Relaxed point defects in Ta3O6N (Cm)

Each is one defect in a periodic cell, named by the atoms that it adds and removes. Nearby atoms may have rearranged, and its site needn't be the most stable one. Unless it was free, the lattice is the bulk crystal's, which may come from another functional.

Mo in place of one Ta atom (MoN9O54Ta26, charge -1, atomic moments summing to 1.8 μB), loosely relaxed in r2SCAN:
90
Lattice="0 11.564 0 -10.3618 5.782 0.0003 -5.9618 0 10.3267" pbc="T T T"
Ta -0.014 3.854 0.002
Mo -10.277 5.782 0.016
Ta -7.756 7.728 0.037
Ta -0.013 7.709 0.001
O -10.03 7.77 0.007
O -9.985 11.564 0.015
Ta -7.697 11.563 0.043
O -10.03 15.358 0.005
Ta -7.761 15.4 0.041
O -3.717 3.857 1.834
O -3.716 7.709 1.834
O -3.721 11.564 1.84
O -7.917 3.847 1.884
O -10.422 5.782 1.897
O -7.915 7.713 1.882
O -10.48 9.672 1.92
O -7.872 11.563 1.891
O -10.478 13.458 1.92
O -5.873 3.858 3.696
O -5.872 7.719 3.695
O -5.867 11.571 3.717
O -3.908 1.929 3.84
Ta -7.698 3.85 3.833
Ta -3.883 3.854 3.849
Ta -10.445 5.785 3.812
O -8.206 5.78 3.823
O -3.916 5.782 3.832
Ta -7.698 7.708 3.829
Ta -10.445 9.64 3.841
O -8.203 9.636 3.832
O -3.908 9.636 3.841
Ta -7.696 11.561 3.849
Ta -3.887 11.564 3.84
Ta -10.445 13.493 3.84
O -8.204 13.489 3.833
O -12.274 5.776 3.936
O -9.927 7.721 3.872
Ta -3.883 7.709 3.851
O -9.913 11.565 3.889
O -9.927 15.41 3.874
O -12.278 9.635 3.985
O -12.278 13.481 3.984
O -7.685 3.857 5.775
O -4.035 3.86 5.847
O -10.293 5.784 5.804
O -7.685 7.703 5.773
O -4.034 7.705 5.848
O -10.267 9.644 5.822
O -7.666 11.562 5.796
O -4.014 11.565 5.847
O -10.268 13.487 5.821
Ta -7.743 3.852 7.645
Ta -10.442 5.783 7.646
Ta -7.743 7.703 7.641
Ta -14.323 5.781 7.697
O -8.18 5.779 7.718
Ta -14.321 9.641 7.7
Ta -10.434 9.64 7.661
O -8.15 9.629 7.734
Ta -7.721 11.559 7.675
Ta -14.32 13.486 7.701
Ta -10.434 13.489 7.66
O -8.155 13.496 7.732
O -12.268 5.781 7.842
O -12.262 9.633 7.821
O -12.262 13.49 7.82
N -9.907 3.855 8.088
N -9.904 7.71 8.088
N -9.89 11.564 8.092
N -5.887 3.886 8.157
O -14.102 7.716 8.162
N -5.887 7.684 8.157
O -14.078 11.563 8.16
N -5.867 11.569 8.174
O -14.104 15.412 8.162
O -7.898 3.876 9.901
O -10.014 5.782 9.904
O -7.897 7.674 9.902
O -9.989 9.629 9.91
O -7.881 11.56 9.897
O -9.991 13.499 9.911
N -14.233 5.783 9.996
N -14.213 9.647 9.994
N -14.211 13.48 9.993
O -11.865 3.853 10.295
Ta -9.894 3.855 10.323
O -11.862 7.713 10.295
Ta -9.89 7.711 10.324
O -11.818 11.563 10.277
Ta -9.799 11.565 10.317

Mo in place of one Ta atom (MoN9O54Ta26, atomic moments summing to 0.9 μB), loosely relaxed in r2SCAN:
90
Lattice="0 11.564 0 -10.3618 5.782 0.0003 -5.9618 0 10.3267" pbc="T T T"
Ta -3.907 3.84 0.002
O -10.002 7.698 0.016
Ta -7.721 7.692 0.028
Ta -3.907 7.703 0.003
Ta -7.723 11.549 0.031
O -10.01 11.551 0.019
Ta -3.909 11.553 0.018
O -10.001 15.405 0.017
Ta -7.721 15.407 0.027
O -3.715 7.745 1.849
O -3.75 11.573 1.842
O -7.88 3.834 1.872
O -3.719 3.831 1.854
O -10.452 5.766 1.895
O -7.886 7.7 1.871
O -10.483 9.62 1.904
O -7.885 11.546 1.869
O -10.481 13.479 1.904
O -5.851 3.818 3.704
O -5.859 7.753 3.701
O -5.871 11.574 3.732
O -3.895 1.878 3.845
Ta -7.693 3.833 3.821
Ta -3.885 4.005 3.848
Ta -10.461 5.769 3.837
O -8.178 5.766 3.814
O -3.9 5.835 3.844
Ta -7.695 7.694 3.82
Ta -3.885 7.857 3.849
Ta -10.45 9.622 3.839
O -8.217 9.622 3.817
O -3.891 9.732 3.843
Ta -7.681 11.545 3.824
Ta -10.448 13.48 3.84
O -8.213 13.474 3.816
O -9.92 7.695 3.865
O -9.952 11.55 3.865
Mo -3.885 11.682 3.85
O -9.916 15.406 3.864
O -12.27 5.781 3.952
O -12.291 9.593 3.969
O -12.283 13.516 3.974
O -7.672 3.837 5.767
O -4.027 3.831 5.834
O -10.266 5.765 5.816
O -7.674 7.695 5.768
O -4.03 7.747 5.84
O -10.284 9.619 5.813
O -7.701 11.548 5.777
O -10.278 13.484 5.814
O -4.017 11.57 5.854
Ta -7.742 3.836 7.631
Ta -7.74 7.694 7.632
Ta -7.742 11.546 7.633
Ta -14.306 5.767 7.683
Ta -10.428 5.769 7.654
O -8.157 5.767 7.72
Ta -14.314 9.619 7.694
Ta -10.435 9.629 7.658
O -8.166 9.62 7.723
Ta -14.314 13.481 7.694
Ta -10.434 13.475 7.658
O -8.164 13.478 7.724
O -12.254 5.766 7.825
O -12.264 9.622 7.831
O -12.264 13.476 7.83
N -9.891 3.842 8.101
N -9.892 7.696 8.098
O -14.099 11.55 8.144
N -9.901 11.552 8.086
N -5.884 3.842 8.168
O -14.09 7.697 8.164
N -5.883 7.702 8.169
N -5.886 11.553 8.168
O -14.089 15.405 8.168
O -7.879 3.833 9.907
O -9.971 5.77 9.934
O -7.88 7.69 9.906
O -9.98 9.625 9.912
O -7.88 11.542 9.914
O -9.979 13.48 9.914
N -14.215 5.768 10.002
N -14.224 9.622 9.991
N -14.223 13.476 9.993
O -11.831 3.843 10.284
Ta -5.96 3.844 10.323
O -11.832 7.694 10.284
Ta -5.962 7.7 10.323
O -11.841 11.551 10.275
Ta -5.962 11.554 10.32

Mo in place of one Ta atom (MoN9O54Ta26, charge -3, atomic moments summing to 1.9 μB), loosely relaxed in r2SCAN:
90
Lattice="0 11.564 0 -10.3618 5.782 0.0003 -5.9618 0 10.3267" pbc="T T T"
O -5.942 3.816 0.013
Ta -0.018 3.848 0.003
O -5.922 7.763 0.003
Ta -7.711 11.56 0.048
Ta -10.359 13.485 0
Ta -7.814 7.711 0.062
Ta -7.856 15.43 0.073
O -3.719 3.857 1.832
O -3.715 7.706 1.834
O -3.74 11.565 1.845
O -7.958 3.855 1.922
O -10.342 5.781 1.915
O -7.942 7.707 1.914
O -10.455 9.654 1.926
O -7.886 11.56 1.908
O -10.449 13.471 1.924
O -5.871 3.859 3.706
O -5.869 7.722 3.707
O -5.859 11.57 3.743
O -3.913 1.932 3.83
Ta -3.877 3.854 3.832
Ta -10.415 5.784 3.755
O -3.913 5.784 3.823
Ta -3.878 7.712 3.841
Ta -10.43 9.64 3.845
O -3.91 9.634 3.827
Ta -10.431 13.493 3.842
Ta -7.7 3.851 3.864
O -12.266 5.778 3.924
O -8.18 5.781 3.867
O -9.919 7.725 3.888
Ta -7.699 7.708 3.854
O -8.2 9.64 3.856
O -9.923 11.565 3.892
Ta -7.682 11.561 3.858
Ta -3.849 11.565 3.861
O -8.2 13.484 3.857
O -9.922 15.405 3.889
O -12.27 9.633 3.98
O -12.269 13.484 3.976
O -7.698 3.843 5.806
O -4.021 3.865 5.836
O -10.255 5.781 5.792
O -7.691 7.715 5.801
O -4.017 7.706 5.839
O -10.266 9.646 5.828
O -7.687 11.562 5.816
O -3.969 11.563 5.838
O -10.269 13.484 5.827
Ta -10.417 5.783 7.615
Ta -7.748 3.847 7.687
Ta -14.285 5.786 7.713
O -8.181 5.778 7.727
Ta -7.745 7.706 7.678
Ta -14.319 9.645 7.701
Ta -10.432 9.645 7.671
Ta -7.712 11.558 7.7
Ta -14.315 13.487 7.705
Ta -10.43 13.481 7.668
O -8.164 13.492 7.749
O -12.244 5.779 7.756
O -12.26 9.634 7.81
O -8.152 9.632 7.751
O -12.261 13.491 7.811
N -9.928 3.852 8.101
N -5.887 3.885 8.141
O -14.126 7.728 8.135
N -9.919 7.712 8.093
N -5.884 7.682 8.143
O -14.091 11.565 8.127
N -9.905 11.563 8.09
N -5.846 11.575 8.122
O -14.134 15.405 8.143
O -7.905 3.881 9.896
N -14.031 5.793 9.918
O -10.04 5.785 9.912
O -7.901 7.668 9.895
O -9.978 9.635 9.9
O -7.885 11.562 9.918
O -9.99 13.488 9.904
N -14.221 9.661 9.967
N -14.219 13.461 9.969
Ta -9.985 3.855 10.315
Mo -16.142 5.78 10.274
Ta -9.942 7.707 10.317
O -16.047 7.757 10.281
O -16.013 11.557 10.32
O -11.837 11.56 10.281
Ta -9.782 11.565 10.321
O -16.062 15.368 10.277

Mo in place of one Ta atom (MoN9O54Ta26, charge -2, atomic moments summing to 2.7 μB), loosely relaxed in r2SCAN:
90
Lattice="0 11.564 0 -10.3618 5.782 0.0003 -5.9618 0 10.3267" pbc="T T T"
Ta -0.007 3.847 0.001
Ta -7.765 7.702 0.043
Ta -0.005 7.714 0
O -10.008 11.564 0.013
Ta -3.853 11.566 0.001
Ta -7.771 15.426 0.047
Ta -7.717 11.563 0.051
O -3.716 3.853 1.835
O -3.714 7.712 1.835
O -3.753 11.564 1.849
O -7.919 3.844 1.895
O -10.398 5.78 1.917
O -7.919 7.716 1.892
O -10.476 9.661 1.921
O -7.881 11.563 1.902
O -10.474 13.47 1.92
O -5.872 3.861 3.701
O -5.871 7.716 3.699
O -5.867 11.571 3.746
O -3.92 1.932 3.843
Ta -7.699 3.851 3.837
Ta -3.88 3.852 3.848
Ta -10.428 5.784 3.751
O -8.187 5.78 3.841
O -3.916 5.782 3.829
Ta -7.7 7.708 3.833
Ta -3.88 7.711 3.849
Ta -10.439 9.638 3.84
O -8.202 9.638 3.841
O -3.92 9.632 3.842
Ta -10.438 13.494 3.84
O -8.202 13.486 3.842
O -12.279 5.775 3.945
O -9.917 7.725 3.877
O -9.924 11.565 3.887
Ta -7.686 11.562 3.858
Ta -3.854 11.563 3.86
O -9.917 15.405 3.878
O -12.275 9.63 3.985
O -12.275 13.485 3.984
O -7.682 3.846 5.784
O -4.031 3.864 5.848
O -10.273 5.783 5.798
O -7.683 7.714 5.782
O -4.031 7.701 5.848
O -10.268 9.642 5.825
O -7.704 11.563 5.807
O -10.27 13.488 5.824
O -3.992 11.563 5.854
Ta -10.426 5.783 7.617
Ta -7.745 7.706 7.649
Ta -7.746 3.848 7.653
Ta -14.302 5.782 7.712
O -8.171 5.779 7.723
Ta -14.321 9.642 7.705
Ta -10.437 9.642 7.664
O -8.155 9.63 7.745
Ta -7.728 11.559 7.686
Ta -14.319 13.485 7.706
Ta -10.436 13.487 7.664
O -8.162 13.495 7.744
O -12.252 5.782 7.804
O -12.265 9.629 7.817
O -12.265 13.497 7.816
N -9.907 3.856 8.092
N -9.904 7.709 8.091
N -9.916 11.564 8.087
N -5.864 11.575 8.118
N -5.888 3.885 8.153
O -14.104 7.722 8.159
N -5.888 7.685 8.152
O -14.082 11.563 8.152
O -14.108 15.407 8.159
O -7.898 3.872 9.902
O -10.013 5.783 9.92
O -7.896 7.68 9.902
O -9.996 9.63 9.907
O -7.922 11.563 9.914
O -9.997 13.498 9.907
N -14.118 5.783 9.975
N -14.22 9.648 9.991
N -14.217 13.477 9.99
O -11.866 3.832 10.301
Ta -9.905 3.856 10.32
Mo -16.239 5.78 10.268
O -11.862 7.735 10.301
Ta -9.9 7.71 10.32
O -16.004 7.761 10.306
O -11.843 11.569 10.277
O -16.002 15.365 10.303

Mo in place of one Ta atom (MoN24O144Ta71, charge +1), loosely relaxed in r2SCAN:
240
Lattice="5.9618 -7.7093 -10.3267 5.9618 7.7093 -10.3267 14.7617 0 10.3261" pbc="T T T"
O 11.825 0 -18.826
Ta 11.847 0 -16.779
O 14.068 0 -16.843
O 10.025 -0.001 -16.728
O 14.6 -1.921 -14.887
O 14.6 1.92 -14.887
O 11.992 0 -14.848
Ta 7.972 -3.855 -12.955
Ta 11.849 -3.855 -12.996
Ta 14.543 -1.928 -13.021
Ta 7.971 0 -12.952
Ta 11.851 0 -12.982
Ta 14.543 1.926 -13.021
Ta 7.971 3.855 -12.955
Ta 11.849 3.855 -12.997
O 14.118 0 -12.939
O 10.02 -3.865 -12.812
O 10.025 0 -12.809
O 10.02 3.866 -12.813
N 12.389 -1.926 -12.56
N 12.389 1.926 -12.56
O 8.188 -1.93 -12.475
N 16.401 -1.925 -12.484
O 18.558 0 -12.48
N 22.79 0 -12.544
O 8.188 1.932 -12.476
N 16.401 1.926 -12.484
O 14.404 -1.927 -10.754
O 14.404 1.925 -10.754
O 12.304 -3.857 -10.74
N 18.423 -1.926 -10.652
O 12.304 0 -10.743
O 24.84 -0.003 -10.715
N 18.423 1.926 -10.652
O 12.304 3.856 -10.74
N 8.053 -3.864 -10.639
N 8.057 0.001 -10.646
N 8.054 3.865 -10.641
O 10.445 -5.791 -10.356
O 10.448 -1.929 -10.359
O 20.828 -0.001 -10.353
O 10.448 1.929 -10.359
O 10.444 5.791 -10.357
O 6.271 -5.821 -10.324
Ta 8.604 -5.767 -10.289
O 6.299 -1.932 -10.307
Ta 8.602 -1.926 -10.287
Ta 12.418 -1.929 -10.318
Ta 16.324 -1.925 -10.327
O 16.679 0 -10.309
Ta 18.968 0 -10.293
Ta 22.777 0 -10.317
O 6.301 1.936 -10.308
Ta 8.601 1.928 -10.287
Ta 12.417 1.93 -10.318
Ta 16.324 1.928 -10.328
O 6.275 5.822 -10.324
Ta 8.601 5.769 -10.289
O 8.405 -5.791 -8.457
O 12.619 -5.781 -8.488
O 18.788 -3.856 -8.453
O 8.416 -1.928 -8.452
O 12.617 -1.928 -8.487
O 18.791 0 -8.455
O 22.988 0 -8.486
O 8.416 1.928 -8.452
O 12.617 1.928 -8.487
O 18.787 3.855 -8.453
O 8.406 5.791 -8.456
O 12.618 5.782 -8.488
O 5.85 -3.884 -8.427
O 16.204 -1.927 -8.423
O 5.836 0.001 -8.423
O 16.204 1.928 -8.423
O 5.849 3.882 -8.426
O 10.452 -5.781 -6.641
O 20.816 -3.851 -6.632
O 10.45 -1.927 -6.633
O 20.818 0 -6.634
O 10.45 1.928 -6.633
O 20.816 3.851 -6.632
O 10.452 5.781 -6.64
O 6.384 -5.793 -6.483
Ta 8.631 -5.779 -6.502
Ta 12.442 -5.782 -6.471
Ta 16.237 -5.782 -6.485
Ta 5.871 -3.853 -6.485
O 8.108 -3.857 -6.51
O 12.414 -3.855 -6.485
O 16.757 -3.856 -6.461
Ta 18.989 -3.854 -6.504
O 6.385 -1.93 -6.469
Ta 8.627 -1.927 -6.5
Ta 12.436 -1.927 -6.471
Ta 16.234 -1.927 -6.488
O 18.474 -1.927 -6.508
O 22.788 -1.926 -6.475
Ta 5.868 0 -6.486
O 8.105 0 -6.506
O 12.413 0 -6.485
O 16.757 0 -6.464
Ta 18.987 0 -6.504
Ta 22.792 0 -6.476
O 6.385 1.929 -6.467
Ta 8.627 1.926 -6.5
Ta 12.437 1.927 -6.471
Ta 16.234 1.928 -6.488
O 18.474 1.927 -6.508
O 22.788 1.926 -6.475
Ta 5.87 3.853 -6.485
O 8.108 3.857 -6.509
O 12.415 3.855 -6.485
O 16.757 3.855 -6.461
Ta 18.989 3.854 -6.504
O 6.384 5.792 -6.483
Ta 8.631 5.778 -6.502
Ta 12.442 5.782 -6.471
Ta 16.237 5.783 -6.486
O 4.046 -3.849 -6.351
O 14.41 -5.783 -6.343
O 14.407 -1.927 -6.346
O 4.041 0 -6.34
O 14.407 1.927 -6.346
O 4.046 3.849 -6.35
O 14.41 5.783 -6.343
O 19.014 -3.857 -4.555
O 8.64 -1.93 -4.557
O 19.014 -0.001 -4.558
O 8.64 1.929 -4.557
O 19.014 3.855 -4.556
O 12.291 -5.783 -4.473
O 16.423 -5.788 -4.509
O 6.048 -3.87 -4.515
O 22.654 -3.858 -4.471
O 12.289 -1.928 -4.473
O 16.415 -1.928 -4.513
O 6.038 0 -4.51
O 22.682 0 -4.474
O 12.29 1.927 -4.473
O 16.415 1.928 -4.514
O 6.047 3.871 -4.515
O 22.654 3.858 -4.471
O 12.292 5.782 -4.473
O 16.422 5.789 -4.509
Ta 16.261 -5.783 -2.668
Ta 18.946 -3.855 -2.696
Ta 8.58 -1.928 -2.693
Ta 16.253 -1.929 -2.673
Ta 5.887 0 -2.667
Ta 18.944 -0.001 -2.697
Ta 8.58 1.927 -2.693
Ta 16.253 1.928 -2.673
Ta 18.946 3.853 -2.696
Ta 16.261 5.782 -2.669
Ta 12.374 -5.783 -2.627
O 18.543 -5.785 -2.599
O 8.159 -3.856 -2.609
Ta 12.371 -1.928 -2.627
O 18.531 -1.928 -2.607
Ta 2.016 0 -2.638
O 8.155 0 -2.608
Ta 12.372 1.927 -2.628
O 18.531 1.928 -2.607
O 8.158 3.856 -2.608
Ta 12.374 5.783 -2.627
O 18.542 5.785 -2.6
O 14.434 -5.79 -2.489
O 14.426 -1.929 -2.492
O 4.05 0.001 -2.47
O 14.425 1.929 -2.492
O 14.433 5.791 -2.488
O 12.595 -3.856 -2.155
N 16.8 -3.858 -2.235
N 6.427 -1.927 -2.234
N 10.437 -1.928 -2.154
O 12.592 0 -2.155
N 16.796 0 -2.236
N 20.804 0.001 -2.153
N 6.427 1.927 -2.234
N 10.437 1.929 -2.154
O 12.595 3.856 -2.155
N 16.8 3.858 -2.235
N 20.805 -3.864 -2.146
O 2.221 -1.917 -2.142
O 2.22 1.919 -2.141
N 20.805 3.865 -2.148
O 16.734 -5.787 -0.409
O 18.807 -3.85 -0.42
O 8.442 -1.928 -0.424
O 16.712 -1.929 -0.415
O 6.344 0 -0.413
O 18.805 0 -0.426
O 8.443 1.927 -0.424
O 16.712 1.928 -0.415
O 18.807 3.849 -0.421
O 16.734 5.786 -0.409
N 12.46 -1.928 -0.325
N 2.035 0.002 -0.3
N 12.46 1.928 -0.325
O 10.713 -3.855 0.017
Ta 13.002 -3.856 0.035
O 14.855 -3.865 -0.036
Ta 16.815 -3.853 0.008
Ta 20.715 -3.844 -0.001
Ta 6.46 -1.926 0.007
Ta 10.363 -1.926 0.001
Mo 0.033 0.008 0.005
O 10.712 0 0.018
Ta 13.001 0 0.035
O 14.852 -0.001 -0.035
Ta 16.814 0 0
Ta 20.716 0.006 -0.001
Ta 6.461 1.927 0.007
Ta 10.364 1.929 0.001
O 10.713 3.856 0.017
Ta 13.003 3.856 0.034
O 14.855 3.864 -0.036
Ta 16.816 3.853 0.008
Ta 20.716 3.857 0
O 17.019 -3.852 1.841
O 17.021 0 1.836
O 17.019 3.852 1.841
O 10.243 -1.926 1.906
O 12.826 0 1.876
O 10.243 1.927 1.906
O 14.854 0 3.691
O 12.515 -1.926 3.823
O 16.819 -1.926 3.849
O 6.452 0 3.842
Ta 13.028 0 3.823
Ta 16.834 0 3.838
O 12.515 1.927 3.823
O 16.819 1.927 3.849
Ta 16.834 -3.854 3.85
O 10.799 0 3.868
Ta 16.834 3.854 3.85
O 13.079 -0.001 5.78
O 16.667 0 5.857
Ta 12.987 -0.001 7.635
N 14.848 0 8.23
